Relaxed structures: P-3m1 Sb2Te(0001) on F-43m ZnTe(111)A

4 cells of Sb2Te(0001) on 4 of ZnTe(111)A, with [2-1-10] along [10-1]; the film is strained by −0.3% and −0.3% in the plane and +0.7% along its normal. The learned potential PET-MAD placed the film on the substrate, for up to three pairs of terminations. DFT then relaxed up to 6 Å on each side of the interface, with the rest of the substrate held and the rest of the film rigid, and the same atoms of each slab alone.

The interface (24 Sb, 40 Te and 28 Zn atoms), relaxed in r2SCAN+rVV10:
92
Lattice="8.606 0 0 4.303 7.453 0 0 0 53.76" pbc="T T F"
Te 4.363 2.514 6.686
Te 8.567 2.516 6.685
Te 6.464 6.159 6.682
Zn 0.505 0.29 7.836
Zn 3.817 0.288 7.833
Zn 2.161 3.158 7.831
Zn 6.464 3.732 7.799
Te 6.459 3.728 10.424
Te 10.761 3.743 10.388
Te 8.62 7.446 10.392
Te 12.898 7.447 10.392
Zn 2.152 1.244 11.282
Zn 6.455 1.262 11.275
Zn 4.322 4.961 11.275
Zn 8.593 4.961 11.275
Te 2.152 1.242 13.91
Te 6.455 1.242 13.91
Te 4.303 4.969 13.91
Te 8.606 4.969 13.91
Zn 4.303 2.484 14.788
Zn 8.606 2.484 14.788
Zn 6.455 6.211 14.788
Zn 10.758 6.211 14.788
Te 4.303 2.484 17.423
Te 8.606 2.484 17.423
Te 6.455 6.211 17.423
Te 10.758 6.211 17.423
Zn 0 0 18.302
Zn 4.303 0 18.302
Zn 2.152 3.726 18.302
Zn 6.455 3.726 18.302
Te 0 0 20.937
Te 4.303 0 20.937
Te 2.151 3.726 20.937
Te 6.455 3.726 20.937
Zn 2.152 1.242 21.815
Zn 6.455 1.242 21.815
Zn 4.303 4.969 21.815
Zn 8.606 4.969 21.815
Te 2.152 1.242 24.45
Te 6.455 1.242 24.45
Te 4.303 4.969 24.45
Te 8.606 4.969 24.45
Zn 4.271 2.501 25.249
Zn 8.634 2.501 25.244
Zn 10.756 6.175 25.248
Zn 6.452 6.209 25.511
Te 8.728 2.558 27.848
Te 4.191 2.553 27.851
Te 10.758 6.083 27.851
Te 6.459 6.216 28.259
Zn 4.476 0.103 28.821
Zn 8.438 0.101 28.796
Zn 6.455 3.536 28.799
Zn 2.157 3.733 29.026
Te 6.467 1.252 30.376
Sb 2.218 3.769 31.875
Sb 6.486 3.914 32.133
Sb 4.477 7.392 32.133
Sb 8.517 7.405 32.128
Sb 4.315 2.518 33.508
Sb 8.701 2.543 33.465
Sb 10.789 6.21 33.509
Sb 6.475 6.226 33.944
Sb 2.081 1.202 36.046
Sb 6.384 1.205 36.038
Sb 4.245 4.939 36.034
Sb 8.533 4.932 36.046
Sb 6.383 3.689 37.585
Sb 10.686 3.689 37.585
Sb 8.535 7.415 37.585
Sb 12.838 7.415 37.585
Te 4.232 2.447 40.164
Te 8.535 2.447 40.164
Te 6.383 6.173 40.164
Te 10.686 6.173 40.164
Sb 2.08 1.205 41.863
Sb 6.383 1.205 41.863
Sb 4.232 4.931 41.863
Sb 8.535 4.931 41.863
Te 6.384 3.687 43.789
Te 10.687 3.687 43.789
Te 8.535 7.414 43.789
Te 12.838 7.414 43.789
Sb 4.237 2.442 45.757
Sb 8.54 2.442 45.757
Sb 6.388 6.169 45.757
Sb 10.691 6.169 45.757
Te 2.081 1.204 47.441
Te 6.384 1.204 47.441
Te 4.232 4.93 47.441
Te 8.535 4.93 47.441

The slab of F-43m ZnTe(111)A alone (28 Te and 28 Zn atoms), relaxed in r2SCAN+rVV10:
56
Lattice="8.606 0 0 4.303 7.453 0 0 0 38.4" pbc="T T F"
Te 4.363 2.514 7.172
Te 8.567 2.516 7.171
Te 6.464 6.159 7.169
Zn 0.505 0.29 8.322
Zn 3.817 0.288 8.319
Zn 2.161 3.158 8.317
Zn 6.464 3.732 8.285
Te 6.459 3.728 10.91
Te 10.761 3.743 10.874
Te 8.62 7.446 10.878
Te 12.898 7.447 10.878
Zn 2.152 1.244 11.768
Zn 6.455 1.262 11.761
Zn 4.322 4.961 11.761
Zn 8.593 4.961 11.761
Te 2.152 1.242 14.396
Te 6.455 1.242 14.396
Te 4.303 4.969 14.396
Te 8.606 4.969 14.396
Zn 4.303 2.484 15.275
Zn 8.606 2.484 15.275
Zn 6.455 6.211 15.275
Zn 10.758 6.211 15.275
Te 4.303 2.484 17.91
Te 8.606 2.484 17.91
Te 6.455 6.211 17.91
Te 10.758 6.211 17.91
Zn 0 0 18.788
Zn 4.303 0 18.788
Zn 2.152 3.726 18.788
Zn 6.455 3.726 18.788
Te 0 0 21.423
Te 4.303 0 21.423
Te 2.151 3.726 21.423
Te 6.455 3.726 21.423
Zn 2.152 1.242 22.301
Zn 6.455 1.242 22.301
Zn 4.303 4.969 22.301
Zn 8.606 4.969 22.301
Te 2.152 1.242 24.936
Te 6.455 1.242 24.936
Te 4.303 4.969 24.936
Te 8.606 4.969 24.936
Zn 4.296 2.487 25.704
Zn 8.611 2.489 25.702
Zn 10.757 6.204 25.706
Zn 6.453 6.208 26.101
Te 4.314 2.483 28.309
Te 8.597 2.483 28.306
Te 10.753 6.223 28.31
Zn 10.756 3.728 28.569
Te 6.451 6.213 28.977
Zn 4.547 0.146 29.556
Zn 8.345 0.149 29.555
Zn 6.454 3.444 29.554
Te 6.45 1.25 31.231

The strained slab of P-3m1 Sb2Te(0001) alone (24 Sb and 12 Te atoms), relaxed in r2SCAN+rVV10:
36
Lattice="8.606 0 0 4.303 7.453 0 0 0 28.8" pbc="T T F"
Sb 0.05 0.035 6.744
Sb 4.353 0.035 6.744
Sb 2.201 3.762 6.743
Sb 6.504 3.762 6.743
Sb 4.35 2.518 8.272
Sb 8.653 2.518 8.271
Sb 6.502 6.244 8.272
Sb 10.805 6.244 8.272
Sb 2.154 1.249 10.626
Sb 6.456 1.249 10.627
Sb 4.305 4.975 10.627
Sb 8.608 4.975 10.627
Sb 4.301 0.005 12.149
Sb 8.604 0.005 12.149
Sb 6.453 3.731 12.149
Sb 10.756 3.731 12.149
Te 4.301 2.489 14.728
Te 8.604 2.489 14.728
Te 6.453 6.216 14.728
Te 10.756 6.216 14.728
Sb 2.15 1.247 16.427
Sb 6.453 1.247 16.427
Sb 4.301 4.974 16.427
Sb 8.604 4.974 16.427
Te 4.302 0.003 18.352
Te 8.605 0.003 18.352
Te 6.454 3.729 18.352
Te 10.757 3.729 18.352
Sb 4.306 2.485 20.321
Sb 8.609 2.485 20.321
Sb 6.458 6.211 20.321
Sb 10.761 6.211 20.321
Te 2.15 1.246 22.005
Te 6.453 1.246 22.005
Te 4.302 4.972 22.005
Te 8.605 4.972 22.005

The interface (24 Sb, 40 Te and 28 Zn atoms), relaxed in r2SCAN+rVV10:
92
Lattice="8.606 0 0 4.303 7.453 0 0 0 56" pbc="T T F"
Te 4.363 2.514 7.285
Te 8.567 2.516 7.284
Te 6.464 6.159 7.282
Zn 0.505 0.29 8.436
Zn 3.817 0.288 8.432
Zn 2.161 3.158 8.431
Zn 6.464 3.732 8.398
Te 6.459 3.728 11.024
Te 10.761 3.743 10.988
Te 8.62 7.446 10.992
Te 12.898 7.447 10.991
Zn 2.152 1.244 11.881
Zn 6.455 1.262 11.874
Zn 4.322 4.961 11.875
Zn 8.593 4.961 11.874
Te 2.152 1.242 14.51
Te 6.455 1.242 14.51
Te 4.303 4.969 14.51
Te 8.606 4.969 14.51
Zn 4.303 2.484 15.388
Zn 8.606 2.484 15.388
Zn 6.455 6.211 15.388
Zn 10.758 6.211 15.388
Te 4.303 2.484 18.023
Te 8.606 2.484 18.023
Te 6.455 6.211 18.023
Te 10.758 6.211 18.023
Zn 0 0 18.901
Zn 4.303 0 18.901
Zn 2.152 3.726 18.901
Zn 6.455 3.726 18.901
Te 0 0 21.536
Te 4.303 0 21.536
Te 2.151 3.726 21.536
Te 6.455 3.726 21.536
Zn 2.152 1.242 22.415
Zn 6.455 1.242 22.415
Zn 4.303 4.969 22.415
Zn 8.606 4.969 22.415
Te 2.152 1.242 25.05
Te 6.455 1.242 25.05
Te 4.303 4.969 25.05
Te 8.606 4.969 25.05
Zn 4.301 2.471 25.841
Zn 6.463 6.216 25.827
Zn 10.745 6.216 25.839
Zn 8.602 2.483 26.203
Te 4.303 2.499 28.447
Te 6.428 6.204 28.427
Te 10.764 6.216 28.443
Zn 8.59 7.452 28.684
Te 8.609 2.495 29.077
Zn 6.247 3.848 29.664
Zn 2.356 3.855 29.665
Zn 4.296 7.23 29.661
Te 4.301 4.983 31.271
Te 8.594 2.511 33.495
Te 4.296 2.412 33.57
Te 6.508 6.274 33.573
Te 10.666 6.289 33.566
Sb 8.615 0.057 35.222
Sb 6.48 3.756 35.224
Sb 10.765 3.764 35.205
Sb 4.301 0.03 35.283
Te 2.112 1.286 37.22
Te 6.462 1.279 37.23
Te 4.289 4.994 37.166
Te 8.597 4.96 37.221
Sb 4.301 2.515 39.174
Sb 8.604 2.515 39.174
Sb 6.452 6.242 39.174
Sb 10.755 6.242 39.174
Te 4.301 0.031 40.872
Te 8.604 0.031 40.872
Te 6.452 3.758 40.872
Te 10.755 3.758 40.872
Sb 2.149 1.274 43.451
Sb 6.452 1.274 43.451
Sb 4.301 5 43.451
Sb 8.604 5 43.451
Sb 4.304 2.518 44.969
Sb 8.607 2.518 44.969
Sb 6.456 6.244 44.969
Sb 10.759 6.244 44.969
Sb 4.305 0.034 47.287
Sb 8.608 0.034 47.287
Sb 6.456 3.761 47.287
Sb 10.76 3.761 47.287
Sb 2.152 1.275 48.805
Sb 6.455 1.275 48.805
Sb 4.303 5.002 48.805
Sb 8.606 5.002 48.805

The strained slab of P-3m1 Sb2Te(0001) alone (24 Sb and 12 Te atoms), relaxed in r2SCAN+rVV10:
36
Lattice="8.606 0 0 4.303 7.453 0 0 0 28.8" pbc="T T F"
Te 4.275 2.509 6.767
Te 8.578 2.509 6.767
Te 6.427 6.236 6.767
Te 10.73 6.236 6.767
Sb 4.305 0.041 8.443
Sb 8.608 0.042 8.443
Sb 6.457 3.768 8.443
Sb 10.76 3.768 8.443
Te 2.126 1.267 10.413
Te 6.428 1.267 10.413
Te 4.277 4.994 10.413
Te 8.58 4.994 10.413
Sb 4.29 2.516 12.374
Sb 8.594 2.516 12.374
Sb 6.442 6.243 12.374
Sb 10.745 6.243 12.374
Te 4.29 0.032 14.072
Te 8.593 0.032 14.072
Te 6.442 3.758 14.072
Te 10.745 3.758 14.072
Sb 2.139 1.274 16.651
Sb 6.442 1.274 16.651
Sb 4.29 5.001 16.651
Sb 8.594 5.001 16.651
Sb 4.294 2.519 18.169
Sb 8.597 2.519 18.169
Sb 6.445 6.245 18.169
Sb 10.748 6.245 18.169
Sb 4.295 0.035 20.488
Sb 8.598 0.035 20.488
Sb 6.446 3.762 20.488
Sb 10.749 3.762 20.488
Sb 2.142 1.276 22.005
Sb 6.444 1.276 22.005
Sb 4.293 5.003 22.005
Sb 8.596 5.003 22.005
